Relaxed structures from a DFT study of rock-salt MgO with 1 Be for Mg in 16 formula units; (111) film at 0% biaxial strain

They can include metastable forms, forms that only their symmetry keeps from distorting, and reference structures, such as a clean host or a free molecule. Many lattices were held, and may come from another functional. Learned potentials proposed many of the starting structures, and made any amorphous part.

A crystal, started in the rock salt structure (BeMg15O16), loosely relaxed in PBEsol while clamped as a (111) film:
{"group": "Cm", "cell": {"a": 8.423, "b": 11.849, "c": 7.288, "beta": 125.28}, "sites": [["Be", "2a", 0.4237, 0, 0.6755], ["Mg", "2a", 0.243, 0.5, 0.239], ["Mg", "2a", 0.245, 0, 0.2416], ["Mg", "2a", 0.4988, 0.5, 0.7496], ["Mg", "4b", 0.0018, 0.2525, 0.7567], ["Mg", "4b", 0.1175, 0.1274, 0.4963], ["Mg", "4b", 0.1274, 0.378, 0.5056], ["Mg", "4b", 0.2485, 0.2495, 0.2503], ["Mg", "4b", 0.365, 0.3778, 0.9943], ["Mg", "4b", 0.3799, 0.1256, 0.0007], ["O", "2a", 0.2562, 0.5, 0.7491], ["O", "2a", 0.2634, 0, 0.7428], ["O", "2a", 0.4979, 0.5, 0.2492], ["O", "2a", 0.4987, 0, 0.2495], ["O", "4b", 0.0011, 0.2508, 0.2549], ["O", "4b", 0.1267, 0.3712, 0.007], ["O", "4b", 0.1279, 0.1241, 0.0017], ["O", "4b", 0.2483, 0.2503, 0.75], ["O", "4b", 0.377, 0.3733, 0.5032], ["O", "4b", 0.3774, 0.1142, 0.5147]]}

A crystal, started in the rock salt structure (BeMg15O16), relaxed in PBEsol while clamped as a (111) film:
{"group": "R3m", "cell": {"a": 11.849, "c": 7.295}, "sites": [["Be", "3a", 0, 0, 0.3234], ["Mg", "9b", 0.0005, 0.5003, 0.2495], ["Mg", "9b", 0.0815, 0.1631, 0.9236], ["Mg", "9b", 0.1698, 0.0849, 0.588], ["Mg", "18c", 0.087, 0.418, 0.9119], ["O", "3a", 0, 0, 0.7501], ["O", "9b", 0.0003, 0.5001, 0.7497], ["O", "9b", 0.0762, 0.1523, 0.4087], ["O", "9b", 0.1717, 0.0859, 0.0785], ["O", "18c", 0.0834, 0.415, 0.4129]]}

A crystal, started in the rock salt structure (BeMg15O16), relaxed in r2SCAN+rVV10 while clamped as a (111) film:
{"group": "R3m", "cell": {"a": 11.786, "c": 7.258}, "sites": [["Be", "3a", 0, 0, 0.8253], ["Mg", "9b", 0.0007, 0.5004, 0.7484], ["Mg", "9b", 0.0815, 0.163, 0.4225], ["Mg", "9b", 0.1701, 0.0851, 0.0874], ["Mg", "18c", 0.087, 0.4179, 0.4106], ["O", "3a", 0, 0, 0.249], ["O", "9b", 0.0003, 0.5001, 0.2486], ["O", "9b", 0.0763, 0.1526, 0.9083], ["O", "9b", 0.1721, 0.086, 0.5771], ["O", "18c", 0.0834, 0.415, 0.9119]]}

A crystal, started in the rock salt structure (BeMg15O16), relaxed in LDA while clamped as a (111) film:
{"group": "R3m", "cell": {"a": 11.709, "c": 7.205}, "sites": [["Be", "3a", 0, 0, 0.3186], ["Mg", "9b", 0.0006, 0.5003, 0.2495], ["Mg", "9b", 0.0816, 0.1633, 0.9233], ["Mg", "9b", 0.1694, 0.0847, 0.5874], ["Mg", "18c", 0.0868, 0.418, 0.9123], ["O", "3a", 0, 0, 0.7499], ["O", "9b", 0.0002, 0.5001, 0.7498], ["O", "9b", 0.0764, 0.1528, 0.4086], ["O", "9b", 0.171, 0.0855, 0.0794], ["O", "18c", 0.0834, 0.4152, 0.4133]]}
